Relaxed structures from a DFT study of 1-dimethylamino-2-propanol adsorbed on hydroxylated α-Al2O3(0001), with 15.3 bridging OH per nm²

They can include metastable forms and reference structures, such as a clean host or a free molecule. Learned potentials proposed many of the starting structures, and made any amorphous part.

The free adsorbate (C5H13NO), relaxed in r2SCAN+rVV10:
20
C5H13NO
C 2.46 0.244 -1.103
C 1.104 0.681 -0.595
O 1.292 1.632 0.442
C 0.298 -0.493 -0.05
N -0.901 -0.027 0.64
C -1.428 -1.044 1.535
C -1.929 0.413 -0.29
H 3.023 1.106 -1.46
H 3.029 -0.227 -0.299
H 2.355 -0.466 -1.925
H 0.552 1.147 -1.426
H 0.484 1.574 0.975
H 0.058 -1.205 -0.861
H 0.92 -1.016 0.682
H -2.288 -0.645 2.075
H -1.751 -1.951 0.997
H -0.665 -1.327 2.261
H -2.785 0.793 0.267
H -2.275 -0.406 -0.944
H -1.552 1.218 -0.92

A slab (Al49C5H34NO85), relaxed in r2SCAN+rVV10 with the first 35 atoms held:
174
Lattice="12.5758 0 0 -6.2879 10.891 0 0 0 28" pbc="T T F"
Al 0.001 0 5
Al 8.085 1.556 5
Al 3.594 3.112 5
Al -0.897 4.668 5
Al 7.187 6.224 5
Al 2.696 7.78 5
Al -1.796 9.335 5
O 11.002 0.59 5.137
O 1.299 1.069 5.137
O 3.871 1.453 5.137
O 6.511 2.146 5.137
O 9.383 2.625 5.137
O -0.621 3.009 5.137
O 2.019 3.702 5.137
O 4.892 4.181 5.137
O 7.464 4.565 5.137
O -2.472 5.258 5.137
O 0.401 5.737 5.137
O 2.972 6.121 5.137
O 5.612 6.814 5.137
O -4.091 7.293 5.137
O -1.519 7.677 5.137
O 1.121 8.369 5.137
O 3.994 8.848 5.137
O 6.565 9.233 5.137
O -3.37 9.925 5.137
O -0.498 10.404 5.137
O 2.074 10.789 5.137
Al 5.391 1.038 6.002
Al 0.899 2.594 6.002
Al 8.984 4.149 6.002
Al 4.492 5.705 6.002
Al 0.001 7.261 6.002
Al -4.49 8.817 6.002
Al 3.594 10.373 6.002
Al 2.695 0.519 6.28
Al 10.78 2.075 6.281
Al 6.289 3.631 6.282
Al 1.797 5.187 6.281
Al -2.694 6.742 6.281
Al 5.391 8.298 6.281
Al 0.899 9.854 6.28
O 4.277 0.067 7.277
O 6.789 0.56 7.278
O 9.598 0.933 7.279
O -0.217 1.621 7.279
O 2.298 2.115 7.279
O 5.106 2.488 7.282
O 7.868 3.177 7.282
O 10.382 3.671 7.28
O 0.615 4.045 7.279
O 3.378 4.732 7.282
O 5.891 5.226 7.279
O 8.7 5.6 7.279
O -1.114 6.288 7.281
O 1.399 6.782 7.278
O 4.208 7.155 7.279
O 6.97 7.844 7.28
O -3.092 8.338 7.276
O -0.283 8.712 7.279
O 2.479 9.4 7.28
O 4.991 9.894 7.277
O -4.775 10.268 7.277
Al -1.797 9.336 8.142
Al 8.087 1.556 8.151
Al 3.593 3.11 8.155
Al -0.898 4.667 8.152
Al 7.19 6.223 8.151
Al 2.697 7.777 8.15
Al -6.286 10.889 8.15
Al 5.386 1.038 8.61
Al 0.896 2.594 8.611
Al 8.982 4.153 8.614
Al 4.49 5.702 8.612
Al -0.003 7.26 8.611
Al -4.492 8.818 8.614
Al 3.592 10.372 8.61
O 8.362 0.121 9.463
O 11.184 0.476 9.467
O 1.107 0.962 9.459
O 3.867 1.67 9.472
O 6.694 2.031 9.471
O 9.196 2.521 9.467
O -0.622 3.233 9.463
O 2.205 3.589 9.466
O 4.705 4.072 9.47
O 7.462 4.787 9.466
O -2.29 5.147 9.476
O 0.216 5.633 9.468
O 2.973 6.341 9.466
O 5.795 6.7 9.469
O 8.298 7.187 9.466
O -1.525 7.895 9.46
O 1.309 8.253 9.465
O 3.807 8.743 9.467
O 6.561 9.453 9.459
O -3.181 9.824 9.458
O -0.681 10.298 9.461
Al 2.682 0.515 10.388
Al 10.782 2.073 10.384
Al 6.289 3.628 10.388
Al 1.8 5.181 10.385
Al -2.697 6.745 10.415
Al 5.392 8.297 10.385
Al 0.905 9.851 10.378
Al 12.555 0.018 10.723
Al 8.064 1.576 10.723
Al 3.57 3.121 10.732
Al -0.919 4.688 10.722
Al 7.163 6.243 10.72
Al 2.675 7.796 10.722
Al -1.809 9.333 10.7
O -0.263 8.866 11.54
O 6.942 0.438 11.615
H 4.855 0.606 11.623
O 9.604 1.099 11.569
O -0.424 1.543 11.623
O 2.438 1.992 11.591
H 0.336 2.15 11.638
O 5.117 2.645 11.569
O 7.663 3.096 11.632
O -2.04 3.554 11.617
O 0.623 4.211 11.569
O 3.173 4.647 11.634
O 6.039 5.109 11.613
O 8.699 5.77 11.577
O -1.316 6.204 11.635
O 1.56 6.662 11.624
H -0.58 6.838 11.645
O 4.217 7.322 11.57
O 6.769 7.767 11.629
O -2.951 8.243 11.584
H 7.525 8.382 11.627
O 2.276 9.32 11.629
O 5.143 9.776 11.613
H 3.033 9.931 11.648
O -4.771 10.443 11.564
O -2.176 10.865 11.625
H 8.416 3.711 11.657
H 3.932 5.255 11.651
H 7.361 0.134 12.424
H -1.622 3.25 12.427
H 6.444 4.816 12.432
H 1.996 6.355 12.423
H 5.554 9.492 12.433
H 9.774 1.366 12.472
H 2.642 1.758 12.501
H 5.274 2.895 12.479
H 0.787 4.484 12.471
H 8.848 6.087 12.467
H 4.382 7.598 12.471
H -2.729 8.167 12.53
H -0.092 9.089 12.453
H -4.626 10.638 12.497
H -2.768 10.806 13.142
O 2.92 0.133 13.909
H -2.335 6.145 13.965
H -0.449 7.504 14.018
H 8.638 6.783 14.437
N -2.375 8.175 14.46
H -0.536 9.198 14.534
C -2.866 6.813 14.647
C -0.939 8.198 14.703
C -2.846 10.57 15.145
H -4.168 8.908 15.204
H -1.766 10.774 15.179
C -3.097 9.079 15.355
H -2.713 6.458 15.681
H -0.693 7.906 15.739
H 2.922 1.541 16.081
H 1.685 0.288 16.225
C 2.761 0.475 16.243
H -2.865 8.826 16.408
H 3.146 0.206 17.227

A slab (Al49C5H34NO85), relaxed in r2SCAN+rVV10 with the first 35 atoms held:
174
Lattice="12.5758 0 0 -6.2879 10.891 0 0 0 28" pbc="T T F"
Al 0.001 0 5
Al 8.085 1.556 5
Al 3.594 3.112 5
Al -0.897 4.668 5
Al 7.187 6.224 5
Al 2.696 7.78 5
Al -1.796 9.335 5
O 11.002 0.59 5.137
O 1.299 1.069 5.137
O 3.871 1.453 5.137
O 6.511 2.146 5.137
O 9.383 2.625 5.137
O -0.621 3.009 5.137
O 2.019 3.702 5.137
O 4.892 4.181 5.137
O 7.464 4.565 5.137
O -2.472 5.258 5.137
O 0.401 5.737 5.137
O 2.972 6.121 5.137
O 5.612 6.814 5.137
O -4.091 7.293 5.137
O -1.519 7.677 5.137
O 1.121 8.369 5.137
O 3.994 8.848 5.137
O 6.565 9.233 5.137
O -3.37 9.925 5.137
O -0.498 10.404 5.137
O 2.074 10.789 5.137
Al 5.391 1.038 6.002
Al 0.899 2.594 6.002
Al 8.984 4.149 6.002
Al 4.492 5.705 6.002
Al 0.001 7.261 6.002
Al -4.49 8.817 6.002
Al 3.594 10.373 6.002
Al 2.696 0.519 6.282
Al 10.78 2.075 6.281
Al 6.289 3.63 6.28
Al 1.797 5.187 6.282
Al -2.693 6.743 6.281
Al 5.39 8.299 6.28
Al 0.899 9.854 6.281
O 4.275 0.066 7.282
O 6.789 0.559 7.279
O 9.598 0.933 7.279
O -0.216 1.621 7.282
O 2.298 2.115 7.28
O 5.107 2.489 7.28
O 7.869 3.176 7.279
O 10.382 3.671 7.279
O 0.615 4.044 7.279
O 3.377 4.732 7.282
O 5.89 5.226 7.275
O 8.7 5.6 7.276
O -1.115 6.289 7.281
O 1.399 6.782 7.279
O 4.207 7.156 7.278
O 6.97 7.845 7.278
O -3.092 8.338 7.278
O -0.284 8.712 7.28
O 2.477 9.401 7.279
O 4.992 9.895 7.279
O -4.775 10.268 7.28
Al 7.188 6.222 8.14
Al 8.085 1.555 8.151
Al 3.596 3.11 8.153
Al -0.897 4.667 8.152
Al 2.695 7.778 8.151
Al -1.795 9.334 8.153
Al -6.286 10.889 8.153
Al 5.388 1.038 8.613
Al 0.897 2.593 8.613
Al 8.982 4.149 8.611
Al 4.489 5.705 8.611
Al -0.004 7.262 8.614
Al -4.493 8.817 8.611
Al 3.59 10.375 8.61
O 8.361 0.12 9.466
O 11.186 0.478 9.469
O 1.113 0.963 9.469
O 3.87 1.677 9.467
O 6.694 2.034 9.469
O 9.198 2.519 9.466
O -0.622 3.231 9.465
O 2.203 3.59 9.471
O 4.706 4.077 9.469
O 7.457 4.784 9.453
O -2.289 5.145 9.47
O 0.214 5.631 9.465
O 2.972 6.343 9.463
O 5.797 6.705 9.461
O 8.299 7.185 9.461
O -1.522 7.899 9.468
O 1.304 8.255 9.472
O 3.802 8.743 9.458
O 6.563 9.452 9.464
O -3.187 9.813 9.468
O -0.684 10.299 9.468
Al 2.698 0.517 10.388
Al 10.782 2.072 10.389
Al 6.289 3.629 10.395
Al 1.797 5.186 10.384
Al -2.694 6.738 10.403
Al 5.379 8.296 10.381
Al 0.899 9.851 10.387
Al 12.556 0.016 10.727
Al 8.062 1.577 10.721
Al 3.572 3.134 10.726
Al -0.92 4.689 10.723
Al 7.17 6.232 10.694
Al 2.682 7.795 10.724
Al -1.819 9.351 10.725
O 6.937 0.443 11.61
O 9.601 1.102 11.579
O -0.422 1.537 11.633
O 2.448 1.999 11.613
O 5.112 2.659 11.576
O 7.662 3.096 11.627
O -2.042 3.553 11.611
O 0.622 4.212 11.57
O 3.174 4.659 11.633
O 6.044 5.118 11.601
H 3.927 5.276 11.647
O 8.699 5.77 11.561
O -1.319 6.208 11.63
O 1.553 6.665 11.611
O 4.222 7.342 11.58
O 6.778 7.768 11.618
O -2.953 8.226 11.606
H 7.532 8.387 11.624
O -0.277 8.879 11.575
O 2.277 9.324 11.629
O 5.132 9.778 11.588
H 3.033 9.938 11.627
O -4.766 10.43 11.568
O -2.218 10.875 11.631
H 4.823 0.599 11.652
H 0.331 2.152 11.655
H 8.408 3.72 11.654
H -0.57 6.827 11.656
H 7.336 0.163 12.437
H 2.848 1.71 12.436
H -1.642 3.278 12.44
H 6.449 4.907 12.448
H 1.972 6.356 12.418
H 9.75 1.418 12.47
H 5.285 2.943 12.473
H 0.78 4.487 12.472
H 8.784 5.971 12.495
H 4.381 7.649 12.487
H -2.611 7.939 12.456
H -0.133 9.162 12.477
H 5.427 9.478 12.451
H -4.596 10.678 12.476
H 6.752 7.09 13.223
H 2.426 7.99 13.834
O 7.063 6.571 14.001
H 3.538 10.04 13.977
H 3.216 6.476 14.326
H 5.223 5.715 14.389
N 4.414 8.202 14.445
C 3.115 7.54 14.551
H 5.191 10.149 14.605
C 4.237 9.628 14.706
C 5.997 6.313 14.899
C 5.365 7.613 15.394
H 2.694 7.641 15.566
H 6.183 8.321 15.555
H 7.079 4.625 15.667
H 3.847 9.815 15.72
C 6.572 5.511 16.049
H 4.87 7.451 16.368
H 7.304 6.111 16.595
H 5.789 5.198 16.741

A slab (Al49C5H34NO85), relaxed in r2SCAN+rVV10 with the first 35 atoms held:
174
Lattice="12.5758 0 0 -6.2879 10.891 0 0 0 28" pbc="T T F"
Al 0.001 0 5
Al 8.085 1.556 5
Al 3.594 3.112 5
Al -0.897 4.668 5
Al 7.187 6.224 5
Al 2.696 7.78 5
Al -1.796 9.335 5
O 11.002 0.59 5.137
O 1.299 1.069 5.137
O 3.871 1.453 5.137
O 6.511 2.146 5.137
O 9.383 2.625 5.137
O -0.621 3.009 5.137
O 2.019 3.702 5.137
O 4.892 4.181 5.137
O 7.464 4.565 5.137
O -2.472 5.258 5.137
O 0.401 5.737 5.137
O 2.972 6.121 5.137
O 5.612 6.814 5.137
O -4.091 7.293 5.137
O -1.519 7.677 5.137
O 1.121 8.369 5.137
O 3.994 8.848 5.137
O 6.565 9.233 5.137
O -3.37 9.925 5.137
O -0.498 10.404 5.137
O 2.074 10.789 5.137
Al 5.391 1.038 6.002
Al 0.899 2.594 6.002
Al 8.984 4.149 6.002
Al 4.492 5.705 6.002
Al 0.001 7.261 6.002
Al -4.49 8.817 6.002
Al 3.594 10.373 6.002
Al 2.696 0.518 6.28
Al 10.78 2.075 6.282
Al 6.29 3.631 6.281
Al 1.796 5.188 6.28
Al -2.694 6.742 6.282
Al 5.391 8.298 6.282
Al 0.899 9.854 6.281
O 4.276 0.064 7.28
O 6.789 0.56 7.281
O 9.598 0.933 7.28
O -0.216 1.621 7.281
O 2.297 2.115 7.275
O 5.108 2.487 7.276
O 7.867 3.176 7.283
O 10.381 3.67 7.279
O 0.614 4.044 7.278
O 3.376 4.734 7.276
O 5.891 5.228 7.276
O 8.699 5.6 7.28
O -1.115 6.289 7.281
O 1.399 6.783 7.279
O 4.208 7.156 7.28
O 6.971 7.845 7.282
O -3.092 8.338 7.279
O -0.283 8.713 7.279
O 2.479 9.401 7.281
O 4.993 9.894 7.279
O -4.774 10.268 7.28
Al 3.595 3.112 8.136
Al 8.087 1.555 8.155
Al -0.899 4.666 8.153
Al 7.187 6.221 8.152
Al 2.696 7.779 8.155
Al -1.795 9.333 8.152
Al -6.286 10.89 8.152
Al 5.39 1.037 8.611
Al 0.895 2.595 8.611
Al 8.978 4.151 8.615
Al 4.49 5.707 8.608
Al -0.002 7.262 8.612
Al -4.493 8.817 8.612
Al 3.592 10.372 8.613
O 4.709 4.072 9.449
O 8.361 0.121 9.466
O 11.186 0.478 9.469
O 1.112 0.965 9.466
O 3.864 1.67 9.452
O 6.69 2.031 9.48
O 9.196 2.52 9.469
O -0.622 3.232 9.465
O 2.204 3.592 9.463
O 7.46 4.787 9.468
O -2.288 5.144 9.47
O 0.212 5.629 9.463
O 2.97 6.342 9.465
O 5.796 6.702 9.467
O 8.3 7.188 9.468
O -1.519 7.902 9.464
O 1.306 8.258 9.468
O 3.807 8.743 9.47
O 6.565 9.456 9.466
O -3.187 9.812 9.471
O -0.683 10.301 9.468
Al 2.693 0.516 10.388
Al 10.782 2.075 10.389
Al 6.283 3.626 10.406
Al 1.79 5.188 10.385
Al -2.69 6.74 10.388
Al 5.392 8.296 10.388
Al 0.901 9.852 10.385
Al 12.553 0.021 10.723
Al 8.063 1.579 10.728
Al 3.584 3.111 10.685
Al -0.913 4.686 10.728
Al 7.168 6.243 10.723
Al 2.671 7.792 10.732
Al -1.817 9.358 10.724
O 6.953 0.438 11.628
O 9.607 1.1 11.57
O -0.421 1.542 11.63
O 2.448 2.013 11.604
O 5.1 2.675 11.576
O 7.668 3.102 11.635
O -2.039 3.555 11.615
H 8.42 3.718 11.646
O 0.631 4.221 11.578
O 3.221 4.66 11.584
O 6.029 5.121 11.599
H 3.975 5.28 11.572
O 8.707 5.767 11.571
O -1.319 6.211 11.626
O 1.544 6.662 11.597
H -0.561 6.821 11.645
O 4.218 7.32 11.569
O 6.766 7.765 11.631
O -2.94 8.224 11.613
O -0.276 8.884 11.572
O 2.276 9.319 11.633
O 5.142 9.778 11.612
H 3.035 9.926 11.647
O -4.769 10.44 11.573
O -2.221 10.883 11.629
H 4.812 0.617 11.655
H 0.331 2.159 11.653
H 7.52 8.378 11.653
H 7.4 0.116 12.415
H 2.845 1.749 12.437
H -1.639 3.272 12.441
H 6.375 4.831 12.445
H -2.535 7.932 12.434
H 5.542 9.49 12.436
H 9.781 1.362 12.474
H 5.077 2.999 12.492
H 0.773 4.44 12.503
H 8.875 6.027 12.476
H 1.782 6.411 12.496
H 4.372 7.576 12.477
H -0.116 9.158 12.474
H -4.607 10.716 12.474
H 2.771 4.639 13.12
H 5.935 1.441 13.893
O 2.266 4.826 13.96
H 6.886 3.574 14.063
H 4.252 1.15 14.328
N 4.876 3.153 14.462
C 5.143 1.723 14.589
H 5.936 4.965 14.635
C 6.1 3.892 14.754
H 3.942 5.638 14.848
C 3.151 4.903 15.064
H 2.996 2.8 15.293
C 3.792 3.547 15.366
H 5.448 1.451 15.614
H 6.448 3.713 15.786
H 1.841 6.319 16.007
C 2.343 5.384 16.254
H 4.159 3.538 16.41
H 1.578 4.646 16.508
H 2.978 5.544 17.126

A slab (Al49C5H34NO85), relaxed in r2SCAN+rVV10 with the first 35 atoms held:
174
Lattice="12.5758 0 0 -6.2879 10.891 0 0 0 28" pbc="T T F"
Al 0.001 0 5
Al 8.085 1.556 5
Al 3.594 3.112 5
Al -0.897 4.668 5
Al 7.187 6.224 5
Al 2.696 7.78 5
Al -1.796 9.335 5
O 11.002 0.59 5.137
O 1.299 1.069 5.137
O 3.871 1.453 5.137
O 6.511 2.146 5.137
O 9.383 2.625 5.137
O -0.621 3.009 5.137
O 2.019 3.702 5.137
O 4.892 4.181 5.137
O 7.464 4.565 5.137
O -2.472 5.258 5.137
O 0.401 5.737 5.137
O 2.972 6.121 5.137
O 5.612 6.814 5.137
O -4.091 7.293 5.137
O -1.519 7.677 5.137
O 1.121 8.369 5.137
O 3.994 8.848 5.137
O 6.565 9.233 5.137
O -3.37 9.925 5.137
O -0.498 10.404 5.137
O 2.074 10.789 5.137
Al 5.391 1.038 6.002
Al 0.899 2.594 6.002
Al 8.984 4.149 6.002
Al 4.492 5.705 6.002
Al 0.001 7.261 6.002
Al -4.49 8.817 6.002
Al 3.594 10.373 6.002
Al 2.695 0.52 6.28
Al 10.78 2.075 6.281
Al 6.288 3.631 6.282
Al 1.798 5.186 6.28
Al -2.695 6.742 6.281
Al 5.391 8.298 6.282
Al 0.9 9.855 6.28
O 4.276 0.064 7.279
O 6.789 0.559 7.279
O 9.598 0.933 7.279
O -0.218 1.622 7.279
O 2.296 2.116 7.275
O 5.106 2.488 7.279
O 7.867 3.177 7.282
O 10.38 3.671 7.278
O 0.612 4.046 7.277
O 3.378 4.734 7.279
O 5.891 5.226 7.279
O 8.699 5.601 7.281
O -1.115 6.29 7.281
O 1.399 6.783 7.278
O 4.21 7.156 7.279
O 6.971 7.844 7.282
O -3.092 8.339 7.28
O -0.282 8.712 7.279
O 2.48 9.4 7.28
O 4.993 9.894 7.278
O -4.773 10.267 7.28
Al 2.699 7.777 8.15
Al -1.795 9.335 8.145
Al 0.002 0 8.151
Al 8.086 1.555 8.152
Al 3.592 3.112 8.152
Al -0.899 4.666 8.15
Al 7.187 6.221 8.155
Al 5.386 1.043 8.61
Al 0.896 2.596 8.609
Al 8.975 4.151 8.615
Al 4.491 5.701 8.614
Al 0 7.26 8.609
Al -4.493 8.818 8.614
Al 3.594 10.373 8.61
O 8.363 0.121 9.462
O 11.186 0.475 9.467
O 1.106 0.961 9.457
O 3.859 1.669 9.454
O 6.692 2.03 9.477
O 9.198 2.519 9.466
O -0.623 3.234 9.462
O 2.202 3.596 9.456
O 4.703 4.072 9.466
O 7.459 4.786 9.471
O -2.29 5.146 9.47
O 0.213 5.634 9.466
O 2.972 6.345 9.464
O 5.797 6.701 9.471
O 8.3 7.189 9.471
O -1.52 7.9 9.462
O 1.308 8.257 9.466
O 3.809 8.744 9.467
O 6.566 9.454 9.467
O -3.185 9.816 9.477
O -0.68 10.3 9.464
Al 2.681 0.528 10.384
Al 10.784 2.072 10.383
Al 6.276 3.622 10.415
Al 1.799 5.183 10.383
Al -2.695 6.742 10.389
Al 5.394 8.296 10.389
Al 0.908 9.854 10.376
Al 12.558 0.017 10.724
Al 8.066 1.579 10.723
Al 3.57 3.126 10.724
Al -0.922 4.689 10.722
Al 7.163 6.238 10.728
Al 2.676 7.796 10.72
Al -1.805 9.346 10.707
O 4.121 0.003 11.608
O 6.954 0.438 11.623
H 4.854 0.649 11.571
O 9.608 1.097 11.567
O -0.42 1.544 11.622
O 2.423 2.009 11.569
H 0.341 2.151 11.633
O 5.1 2.652 11.567
O 7.672 3.098 11.633
O -2.042 3.554 11.612
H 8.425 3.714 11.643
O 0.619 4.217 11.569
O 3.165 4.653 11.628
O 6.033 5.112 11.609
O 8.709 5.774 11.574
O -1.32 6.213 11.629
O 1.55 6.668 11.612
H -0.562 6.821 11.645
O 4.215 7.324 11.572
O 6.766 7.764 11.632
O -2.929 8.237 11.621
O -0.265 8.875 11.559
O 2.278 9.321 11.628
O 5.146 9.777 11.615
H 3.037 9.93 11.645
O -4.763 10.451 11.585
H 3.928 5.256 11.65
H 7.516 8.381 11.658
H 7.4 0.12 12.413
H -1.632 3.262 12.43
H 6.397 4.791 12.437
H 1.961 6.37 12.427
H -2.524 7.932 12.436
H 5.552 9.494 12.438
H 9.783 1.361 12.47
H 2.631 1.821 12.493
H 5.102 2.789 12.534
H 0.784 4.485 12.472
H 8.868 6.036 12.48
H 4.379 7.601 12.473
H -0.07 9.117 12.463
H -4.643 10.728 12.498
H 3.588 0.244 13.088
O 3.082 0.589 13.882
H 6.975 3.151 14.09
H 5.859 0.949 14.197
H 5.984 4.598 14.387
N 4.943 2.787 14.456
H -1.388 9.588 14.504
C 6.156 3.561 14.686
H 3.714 4.446 14.681
H 2.885 2.898 14.833
C 5.16 1.412 14.906
C 3.91 0.54 15.028
C 3.799 3.435 15.08
C -1.973 9.995 15.334
H -2.863 9.377 15.457
H 6.449 3.565 15.75
H 3.298 0.917 15.854
H 5.65 1.405 15.898
H 3.896 3.496 16.179
H -1.371 9.928 16.242
